Relaxed structures: F-43m AlSb(110) on P63/m Ba4Ta2O9(0001)

5 cells of AlSb(110) on 4 of Ba4Ta2O9(0001), with [001] along [11-20]; the film is strained by −1.6% and −3.5% in the plane and +1.6% along its normal. The learned potential PET-MAD placed the film on the substrate, for up to three pairs of terminations. DFT then relaxed up to 6 Å on each side of the interface, with the rest of the substrate held and the rest of the film rigid, and the same atoms of each slab alone.

The interface (55 Al, 48 Ba, 108 O, 55 Sb and 24 Ta atoms), relaxed in r2SCAN+rVV10:
290
Lattice="6.0695 0 0 0 21.0252 0 0 0 61.44" pbc="T T F"
Ba 0.036 10.47 6.553
Ba 0.036 20.983 6.553
O 2.014 10.033 7.87
O 2.014 20.545 7.87
O 5.711 1.758 8.038
O 4.799 9.132 8.031
O 5.711 12.27 8.038
O 4.799 19.645 8.031
O 1.551 4.026 8.089
O 4.758 4.54 8.12
O 2.607 7.179 8.065
O 1.551 14.538 8.089
O 4.758 15.053 8.12
O 2.607 17.692 8.065
Ba 0.042 6.808 8.384
Ba 0.042 17.32 8.384
Ba 3.032 1.915 8.511
Ba 3.032 12.427 8.511
Ta 6.051 3.471 8.895
Ta 3.088 8.76 8.873
Ta 6.051 13.984 8.895
Ta 3.088 19.273 8.873
Ba 3.043 5.264 10.211
Ba 3.043 15.777 10.211
O 1.602 8.309 10.338
O 1.602 18.821 10.338
O 1.175 2.469 10.402
O 4.607 2.931 10.415
O 0.258 5 10.374
O 4.215 7.766 10.368
O 3.35 10.291 10.372
O 1.175 12.982 10.402
O 4.607 13.444 10.415
O 0.258 15.513 10.374
O 4.215 18.278 10.368
O 3.35 20.804 10.372
Ba 6.066 0.001 10.469
Ba 6.066 10.513 10.469
Ta 0 3.504 11.864
Ta 3.035 8.761 11.864
Ta 0 14.017 11.864
Ta 3.035 19.273 11.864
Ba 3.035 1.752 12.312
Ba 0 7.008 12.312
Ba 3.035 12.265 12.312
Ba 0 17.521 12.312
O 5.654 1.862 12.709
O 1.63 3.966 12.709
O 4.855 4.685 12.709
O 2.619 7.118 12.709
O 4.665 9.222 12.709
O 1.82 9.941 12.709
O 5.654 12.374 12.709
O 1.63 14.478 12.709
O 4.855 15.198 12.709
O 2.619 17.631 12.709
O 4.665 19.734 12.709
O 1.82 20.454 12.709
Ba 0 0 14.483
Ba 3.035 5.256 14.483
Ba 0 10.513 14.483
Ba 3.035 15.769 14.483
O 4.249 0.571 16.257
O 1.405 1.291 16.257
O 3.45 3.394 16.257
O 1.214 5.827 16.257
O 4.439 6.547 16.257
O 0.415 8.651 16.257
O 4.249 11.084 16.257
O 1.405 11.803 16.257
O 3.45 13.907 16.257
O 1.214 16.34 16.257
O 4.439 17.06 16.257
O 0.415 19.163 16.257
Ba 0 3.504 16.654
Ba 3.035 8.761 16.654
Ba 0 14.017 16.654
Ba 3.035 19.273 16.654
Ta 3.035 1.752 17.101
Ta 0 7.008 17.101
Ta 3.035 12.265 17.101
Ta 0 17.521 17.101
Ba 0 0 18.587
O 2.745 0.235 18.587
O 4.494 2.26 18.587
O 1.866 2.762 18.587
Ba 3.035 5.256 18.587
O 5.779 5.491 18.587
O 1.459 7.516 18.587
O 4.9 8.018 18.587
Ba 0 10.513 18.587
O 2.745 10.747 18.587
O 4.494 12.772 18.587
O 1.866 13.275 18.587
Ba 3.035 15.769 18.587
O 5.779 16.004 18.587
O 1.459 18.029 18.587
O 4.9 18.531 18.587
Ta 3.035 1.752 20.073
Ta 0 7.008 20.073
Ta 3.035 12.265 20.073
Ta 0 17.521 20.073
Ba 0 3.504 20.521
Ba 3.035 8.761 20.521
Ba 0 14.017 20.521
Ba 3.035 19.273 20.521
O 4.249 0.571 20.918
O 1.405 1.291 20.918
O 3.45 3.394 20.918
O 1.214 5.827 20.918
O 4.439 6.547 20.918
O 0.415 8.651 20.918
O 4.249 11.084 20.918
O 1.405 11.803 20.918
O 3.45 13.907 20.918
O 1.214 16.34 20.918
O 4.439 17.06 20.918
O 0.415 19.163 20.918
Ba 0 0 22.692
Ba 3.035 5.256 22.692
Ba 0 10.513 22.692
Ba 3.035 15.769 22.692
O 5.654 1.862 24.466
O 1.63 3.966 24.466
O 4.855 4.685 24.466
O 2.619 7.118 24.466
O 4.665 9.222 24.466
O 1.82 9.941 24.466
O 5.654 12.374 24.466
O 1.63 14.478 24.466
O 4.855 15.198 24.466
O 2.619 17.631 24.466
O 4.665 19.734 24.466
O 1.82 20.454 24.466
Ba 3.035 1.752 24.862
Ba 0 7.008 24.862
Ba 3.035 12.265 24.862
Ba 0 17.521 24.862
Ta 0.003 3.495 25.283
Ta 3.039 8.768 25.308
Ta 0.002 14.015 25.307
Ta 3.021 19.255 25.319
O 0.325 15.556 26.743
Ba 0.012 0.034 26.793
O 1.221 2.517 26.752
O 4.668 2.936 26.805
O 0.274 5.018 26.802
Ba 3.043 5.312 26.765
O 4.218 7.72 26.773
O 1.581 8.179 26.789
O 3.289 10.258 26.787
O 1.205 13.028 26.804
O 4.651 13.496 26.793
Ba 3.082 15.691 26.783
O 4.227 18.299 26.77
Ba 0.011 10.507 26.932
O 1.633 18.839 26.854
O 3.265 20.838 26.917
Ta 0.061 3.571 28.217
Ta 3.017 8.738 28.289
Ta 0.055 13.971 28.28
Ta 3.234 19.29 28.32
Ba 0.137 17.471 28.614
Ba 3.076 1.796 28.748
Ba 6.055 7.147 28.769
Ba 3.085 12.117 28.822
O 4.898 19.747 28.94
O 4.633 9.293 29.037
O 4.855 15.203 29.021
O 5.964 1.794 29.062
O 1.683 4.052 29.051
O 4.801 4.533 29.121
O 1.753 9.845 29.079
O 5.711 12.382 29.114
O 1.688 14.536 29.115
O 2.819 17.606 29.072
O 2.699 7.048 29.152
O 2.171 20.326 29.713
Ba 3.192 15.795 30.728
Ba 3.023 5.228 30.808
Sb 5.824 1.543 31.19
Al 1.44 20.434 31.307
Sb 5.806 10.004 31.753
Sb 5.915 18.345 32.001
Sb 5.992 14.141 32.193
Sb 5.998 5.758 32.341
Al 1.016 8.049 32.926
Al 1.067 11.916 32.908
Al 0.683 3.223 32.984
Al 0.911 16.337 33.224
Sb 2.994 20.727 33.963
Al 4.842 1.703 34.252
Al 4.754 10.026 34.289
Al 4.619 18.678 34.315
Sb 2.963 3.599 34.398
Al 4.471 5.772 34.494
Sb 3.075 7.998 34.513
Sb 3.11 12.088 34.517
Al 4.626 14.243 34.483
Sb 3.154 16.439 34.564
Al 1.731 20.598 36.452
Sb 6.056 1.549 36.643
Sb 6.056 5.776 36.639
Sb 6.059 10.022 36.627
Sb 0.015 18.551 36.581
Al 1.559 3.647 36.661
Al 1.541 7.91 36.691
Al 1.578 12.103 36.69
Sb 0.041 14.239 36.674
Al 1.543 16.409 36.692
Al 4.62 1.627 38.855
Sb 3.053 3.729 38.855
Al 4.62 5.832 38.855
Sb 3.053 7.934 38.855
Al 4.62 10.037 38.855
Sb 3.053 12.139 38.855
Al 4.62 14.242 38.855
Sb 3.053 16.344 38.855
Al 4.62 18.447 38.855
Sb 3.053 20.549 38.855
Sb 0.018 1.626 41.069
Al 1.585 3.729 41.07
Sb 0.018 5.831 41.069
Al 1.585 7.934 41.07
Sb 0.018 10.036 41.069
Al 1.585 12.139 41.07
Sb 0.018 14.241 41.069
Al 1.585 16.344 41.07
Sb 0.018 18.446 41.069
Al 1.585 20.549 41.07
Al 4.62 1.627 43.285
Sb 3.053 3.729 43.284
Al 4.62 5.832 43.285
Sb 3.053 7.934 43.284
Al 4.62 10.037 43.285
Sb 3.053 12.139 43.284
Al 4.62 14.242 43.285
Sb 3.053 16.344 43.284
Al 4.62 18.447 43.285
Sb 3.053 20.549 43.284
Sb 0.018 1.626 45.499
Al 1.585 3.729 45.499
Sb 0.018 5.831 45.499
Al 1.585 7.934 45.499
Sb 0.018 10.036 45.499
Al 1.585 12.139 45.499
Sb 0.018 14.241 45.499
Al 1.585 16.344 45.499
Sb 0.018 18.446 45.499
Al 1.585 20.549 45.499
Al 4.62 1.627 47.714
Sb 3.053 3.729 47.714
Al 4.62 5.832 47.714
Sb 3.053 7.934 47.714
Al 4.62 10.037 47.714
Sb 3.053 12.139 47.714
Al 4.62 14.242 47.714
Sb 3.053 16.344 47.714
Al 4.62 18.447 47.714
Sb 3.053 20.549 47.714
Al 1.562 3.736 49.898
Al 1.562 7.941 49.898
Al 1.562 12.146 49.898
Al 1.562 16.351 49.898
Al 1.562 20.556 49.898
Sb 6.054 1.634 49.955
Sb 6.054 5.839 49.955
Sb 6.054 10.044 49.955
Sb 6.054 14.249 49.955
Sb 6.054 18.454 49.955
Sb 3.064 3.742 52.081
Sb 3.064 7.947 52.081
Sb 3.064 12.152 52.081
Sb 3.064 16.357 52.081
Sb 3.064 20.562 52.081
Al 4.653 1.64 52.25
Al 4.653 5.845 52.25
Al 4.653 10.05 52.25
Al 4.653 14.255 52.25
Al 4.653 18.46 52.25
Al 1.075 3.74 53.785
Al 1.075 7.945 53.785
Al 1.075 12.15 53.785
Al 1.075 16.355 53.785
Al 1.075 20.56 53.785
Sb 5.866 1.637 54.634
Sb 5.866 5.842 54.634
Sb 5.866 10.047 54.634
Sb 5.866 14.252 54.634
Sb 5.866 18.457 54.634

The strained slab of F-43m AlSb(110) alone (55 Al and 55 Sb atoms), relaxed in r2SCAN+rVV10:
110
Lattice="6.0695 0 0 0 21.0252 0 0 0 35.84" pbc="T T F"
Sb 5.78 1.472 6.561
Sb 5.78 5.677 6.561
Sb 5.78 9.882 6.561
Sb 5.78 14.087 6.561
Sb 5.78 18.292 6.561
Al 1.008 3.574 7.397
Al 1.008 7.779 7.397
Al 1.008 11.984 7.397
Al 1.008 16.189 7.397
Al 1.008 20.394 7.397
Al 4.575 1.471 8.956
Al 4.576 5.676 8.956
Al 4.575 9.881 8.956
Al 4.576 14.086 8.956
Al 4.575 18.291 8.956
Sb 2.991 3.574 9.113
Sb 2.991 7.779 9.113
Sb 2.991 11.984 9.113
Sb 2.991 16.189 9.113
Sb 2.991 20.394 9.113
Sb 5.98 1.471 11.246
Sb 5.98 5.676 11.246
Sb 5.98 9.881 11.246
Sb 5.98 14.086 11.246
Sb 5.98 18.291 11.246
Al 1.489 3.574 11.308
Al 1.489 7.779 11.308
Al 1.489 11.984 11.308
Al 1.489 16.189 11.308
Al 1.489 20.394 11.308
Al 4.542 1.47 13.49
Sb 2.975 3.572 13.49
Al 4.542 5.675 13.49
Sb 2.975 7.777 13.49
Al 4.542 9.88 13.49
Sb 2.975 11.982 13.49
Al 4.542 14.085 13.49
Sb 2.975 16.187 13.49
Al 4.542 18.29 13.49
Sb 2.975 20.392 13.49
Sb 6.01 1.47 15.705
Al 1.508 3.573 15.705
Sb 6.01 5.675 15.705
Al 1.508 7.778 15.705
Sb 6.01 9.88 15.705
Al 1.508 11.983 15.705
Sb 6.01 14.085 15.705
Al 1.508 16.188 15.705
Sb 6.01 18.29 15.705
Al 1.508 20.393 15.705
Al 4.542 1.47 17.92
Sb 2.975 3.572 17.919
Al 4.542 5.675 17.92
Sb 2.975 7.777 17.919
Al 4.542 9.88 17.92
Sb 2.975 11.982 17.919
Al 4.542 14.085 17.92
Sb 2.975 16.187 17.919
Al 4.542 18.29 17.92
Sb 2.975 20.392 17.919
Sb 6.01 1.47 20.134
Al 1.508 3.573 20.135
Sb 6.01 5.675 20.134
Al 1.508 7.778 20.135
Sb 6.01 9.88 20.134
Al 1.508 11.983 20.135
Sb 6.01 14.085 20.134
Al 1.508 16.188 20.135
Sb 6.01 18.29 20.134
Al 1.508 20.393 20.135
Al 4.542 1.47 22.35
Sb 2.975 3.572 22.349
Al 4.542 5.675 22.35
Sb 2.975 7.777 22.349
Al 4.542 9.88 22.35
Sb 2.975 11.982 22.349
Al 4.542 14.085 22.35
Sb 2.975 16.187 22.349
Al 4.542 18.29 22.35
Sb 2.975 20.392 22.349
Al 1.485 3.58 24.534
Al 1.485 7.785 24.534
Al 1.485 11.99 24.534
Al 1.485 16.195 24.534
Al 1.485 20.4 24.534
Sb 5.976 1.477 24.59
Sb 5.976 5.682 24.59
Sb 5.976 9.887 24.59
Sb 5.976 14.092 24.59
Sb 5.976 18.297 24.59
Sb 2.986 3.585 26.716
Sb 2.986 7.79 26.716
Sb 2.986 11.995 26.716
Sb 2.986 16.201 26.716
Sb 2.986 20.405 26.716
Al 4.575 1.484 26.886
Al 4.575 5.689 26.886
Al 4.575 9.894 26.886
Al 4.575 14.099 26.886
Al 4.575 18.304 26.886
Al 0.998 3.584 28.42
Al 0.998 7.789 28.42
Al 0.998 11.994 28.42
Al 0.998 16.199 28.42
Al 0.998 20.404 28.42
Sb 5.788 1.481 29.27
Sb 5.788 5.686 29.27
Sb 5.788 9.891 29.27
Sb 5.788 14.096 29.27
Sb 5.788 18.301 29.27
